Relaxed crystal structures

TaNF2 (P-6m2), relaxed in r2SCAN+rVV10:
{"group": "P-6m2", "cell": {"a": 7.686, "c": 3.99}, "sites": [["Ta", "3j", 0.4845, 0.5155, 0], ["N", "3j", 0.2069, 0.7931, 0], ["F", "3j", 0.7781, 0.2219, 0], ["F", "3k", 0.5119, 0.4881, 0.5]]}

TaNF2 (Pnma), relaxed in r2SCAN+rVV10:
{"group": "Pbnm", "cell": {"a": 4.074, "b": 13.018, "c": 3.862}, "sites": [["Ta", "4c", 0.017, 0.0924, 0.25], ["F", "4c", -0.0295, 0.2366, 0.25], ["F", "4c", 0.518, 0.1042, 0.25], ["N", "4c", 0.5816, 0.4372, 0.25]]}

TaNF2 (P63/mmc), relaxed in r2SCAN+rVV10:
{"group": "P6_3/mmc", "cell": {"a": 3.462, "c": 11.584}, "sites": [["Ta", "2c", "1/3", "2/3", 0.25], ["N", "2b", 0, 0, 0.25], ["F", "4f", "1/3", "2/3", 0.0877]]}

TaNF2 (Cmcm), relaxed in r2SCAN+rVV10:
{"group": "Cmcm", "cell": {"a": 4.075, "b": 4.774, "c": 10.801}, "sites": [["Ta", "4c", 0, 0.3649, 0.25], ["N", "4c", 0, -0.2311, 0.25], ["F", "8f", 0, 0.2532, 0.084]]}

TaNCl2 (C2/m), relaxed in r2SCAN+rVV10:
{"group": "C2/m", "cell": {"a": 11.415, "b": 3.979, "c": 8.038, "beta": 113.97}, "sites": [["Ta", "4i", 0.8094, 0, 0.9188], ["N", "4i", 0.6878, 0, 0.0349], ["Cl", "4i", 0.0161, 0, 0.2061], ["Cl", "4i", 0.6715, 0, 0.6189]]}

TaNCl2 (C2/m), relaxed in r2SCAN+rVV10:
{"group": "C2/m", "cell": {"a": 13.747, "b": 4.024, "c": 6.802, "beta": 85.7}, "sites": [["Ta", "4i", 0.2748, 0, 0.8408], ["N", "4i", 0.2402, 0, 0.122], ["Cl", "4i", 0.439, 0, 0.7676], ["Cl", "4i", 0.1519, 0, 0.6252]]}

NbNCl2 (C2/m), relaxed in r2SCAN+rVV10:
{"group": "C2/m", "cell": {"a": 11.465, "b": 3.996, "c": 8.032, "beta": 114.19}, "sites": [["Nb", "4i", 0.809, 0, 0.9202], ["N", "4i", 0.6875, 0, 0.0324], ["Cl", "4i", 0.0157, 0, 0.2073], ["Cl", "4i", 0.6719, 0, 0.6182]]}

TaNCl2 (P63/m), relaxed in r2SCAN+rVV10:
{"group": "P6_3/m", "cell": {"a": 12.854, "c": 3.966}, "sites": [["Ta", "6h", 0.593, 0.0808, 0.25], ["N", "6h", 0.4404, 0.9278, 0.25], ["Cl", "6h", 0.4987, 0.2146, 0.25], ["Cl", "6h", 0.723, 0.0089, 0.25]]}

PbTa2N2Cl6 (C2/m), relaxed in r2SCAN+rVV10:
{"group": "C2/m", "cell": {"a": 15.415, "b": 3.96, "c": 8.642, "beta": 114.18}, "sites": [["Pb", "2c", 0, 0, 0.5], ["Ta", "4i", 0.267, 0, 0.1396], ["N", "4i", 0.2206, 0, 0.8894], ["Cl", "4i", 0.3404, 0, 0.462], ["Cl", "4i", 0.4442, 0, 0.2097], ["Cl", "4i", 0.1238, 0, 0.1611]]}

TaNBrCl (C2/m), relaxed in r2SCAN+rVV10:
{"group": "C2/m", "cell": {"a": 11.872, "b": 3.987, "c": 8.178, "beta": 113.57}, "sites": [["Ta", "4i", 0.808, 0, 0.9213], ["N", "4i", 0.6902, 0, 0.0341], ["Br", "4i", 0.017, 0, 0.217], ["Cl", "4i", 0.6772, 0, 0.6263]]}

TaNClF (C2/m), relaxed in r2SCAN+rVV10:
{"group": "C2/m", "cell": {"a": 10.246, "b": 3.96, "c": 8.192, "beta": 112.5}, "sites": [["Ta", "4i", 0.8167, 0, 0.9194], ["N", "4i", 0.678, 0, 0.032], ["F", "4i", 0.0053, 0, 0.1484], ["Cl", "4i", 0.6767, 0, 0.6274]]}
